Relaxed structures from a DFT study of self-trapped holes (a peroxide at charge +2) in amorphous In-Ga-Zn oxide (In:Ga:Zn = 5:1:6)

They can include metastable forms and reference structures, such as a clean host or a free molecule. Learned potentials proposed many of the starting structures, and made any amorphous part.

A periodic cell (Ga6In30O90Zn36, charge +1, net moment 1 μB), relaxed in HSE06:
162
Lattice="12.7649 0 0 0 12.7649 0 0 0 12.7649" pbc="T T T"
Ga 5.006 0.195 0.218
O 3.305 4.355 0.307
Zn 7.003 7.993 0.338
O 3.234 0.747 0.403
O 5.634 1.991 0.455
O 8.507 6.778 0.548
Zn 10.2 7.803 0.554
O 9.548 12.519 0.556
Ga 1.615 12.553 0.627
Zn 9.145 2.032 0.731
Zn 3.687 2.589 0.808
O 0.032 4.885 0.838
O 5.322 6.878 0.846
Zn 3.548 7.738 0.895
O 11.253 2.003 0.951
O 9.584 4.153 0.962
Ga 11.381 3.822 1.363
O 12.634 12.396 1.502
O 9.962 9.623 1.573
Zn 1.987 4.791 1.73
O 2.133 6.805 1.776
O 3.907 9.555 1.76
In 0.07 7.093 1.897
O 0.401 9.308 1.93
Zn 6.453 1.773 2.211
O 6.785 8.758 2.18
O 5.401 12.683 2.154
O 10.775 6.633 2.276
O 2.286 11.975 2.332
O 8.344 1.468 2.427
In 8.877 5.635 2.352
Zn 8.936 12.371 2.469
Ga 5.998 7.064 2.602
In 5.688 10.575 2.635
O 3.055 2.533 2.722
In 12.057 1.184 2.848
O 6.867 5.485 2.754
In 11.762 10.648 2.909
In 3.575 0.554 3.015
O 11.756 3.297 3.132
Zn 8.62 9.274 3.059
In 2.375 10.074 3.125
O 7.713 11.061 3.377
O 10.684 12.45 3.475
Zn 2.802 6.734 3.701
O 2.062 4.941 3.779
O 4.693 7.185 3.782
O 6.285 2.7 3.899
O 8.952 4.042 3.916
O 8.669 7.495 3.978
O 0.131 7.205 4.102
In 10.775 7.369 4.289
O 0.648 10.586 4.291
O 4.34 10.655 4.296
Zn 8.267 2.123 4.351
Zn 7.05 4.527 4.433
O 10.798 9.492 4.355
Ga 10.648 3.799 4.517
O 2.499 8.499 4.546
O 0.384 1.037 4.618
In 2.815 3.164 4.728
O 3.727 0.996 5
Zn 0.564 5.377 5.115
O 11.299 5.374 5.104
Zn 0.671 8.772 5.157
Zn 7.693 11.62 5.331
Zn 10.45 0.258 5.392
In 4.44 8.536 5.359
Zn 0.576 12.08 5.497
O 8.616 0.626 5.565
In 5.602 1.812 5.662
O 10.717 2.46 5.777
O 1.235 3.586 6.002
O 7.168 5.671 6.04
O 6.401 8.765 6.043
Zn 12.67 2.169 6.105
In 8.093 7.619 6.06
In 4.157 11.865 6.1
O 6.127 12.571 6.126
O 4.335 3.428 6.27
O 7.34 2.799 6.371
O 4.034 6.659 6.391
O 10.191 7.755 6.41
Zn 5.291 5.214 6.517
In 10.797 9.882 6.468
O 8.771 10.515 6.497
O 11.578 11.923 6.461
O 2.067 11.884 6.741
Zn 11.11 6.086 6.942
O 0.242 9.148 7.03
O 4.053 9.87 7.079
O 0.289 5.834 7.234
Zn 7.851 4.348 7.504
In 8.038 1.313 7.654
Zn 10.485 3.252 7.656
O 9.718 5.105 7.763
O 4.109 0.615 7.87
In 2.073 10.014 7.909
In 5.925 9.205 8.025
O 12.249 2.648 8.072
In 1.083 4.026 8.124
Zn 0.286 7.503 8.202
Ga 2.256 0.207 8.333
O 5.939 4.469 8.296
In 3.528 6.644 8.335
Zn 11.315 12.222 8.415
In 4.255 2.797 8.493
O 7.95 8.689 8.519
In 8.553 10.728 8.6
O 9.296 12.73 8.644
O 2.092 2.025 8.727
O 2.963 4.715 8.74
O 10.686 10.277 8.651
O 8.972 2.851 8.77
O 2.121 8.062 8.76
O 6.416 1.587 9.108
O 5.252 7.546 9.08
O 6.341 10.967 9.054
O 0.308 12.664 9.072
Zn 5.402 12.659 9.096
O 2.639 11.413 9.362
Zn 9.977 5.897 9.513
O 11.61 7.076 9.548
In 0.218 1.793 10.047
In 6.267 5.508 9.991
In 11.284 9.057 10.19
O 8.196 6.205 10.293
O 0.733 3.817 10.434
Zn 8.125 8.148 10.361
Zn 9.843 2.953 10.541
Zn 9.027 0.394 10.606
O 4.386 3.049 10.562
O 0.529 9.462 10.567
Zn 1.133 11.549 10.608
O 10.957 1.313 10.727
Zn 1.871 8.046 10.746
In 2.814 4.526 10.941
O 8.427 11.296 10.857
O 4.516 5.95 11.007
Zn 4.904 7.914 10.998
O 5.652 0.123 11.136
O 10.508 4.75 11.068
O 1.573 6.229 11.148
Zn 6.518 10.846 11.088
In 6.347 2.381 11.168
O 6.594 8.821 11.437
In 12.449 5.561 11.472
O 9.668 8.724 11.462
O 8.407 1.974 11.626
O 0.742 0.542 11.797
O 6.769 4.41 11.803
O 3.357 8.58 11.863
O 11.487 10.915 11.873
Zn 8.664 5.185 12.096
In 11.513 0.262 12.508
In 9.507 10.601 12.511
O 1.823 10.953 12.464
O 12.104 7.594 12.675
In 0.173 9.636 12.684
Zn 3.613 10.307 12.695
O 5.355 11.148 12.667
Zn 5.169 5.146 12.754
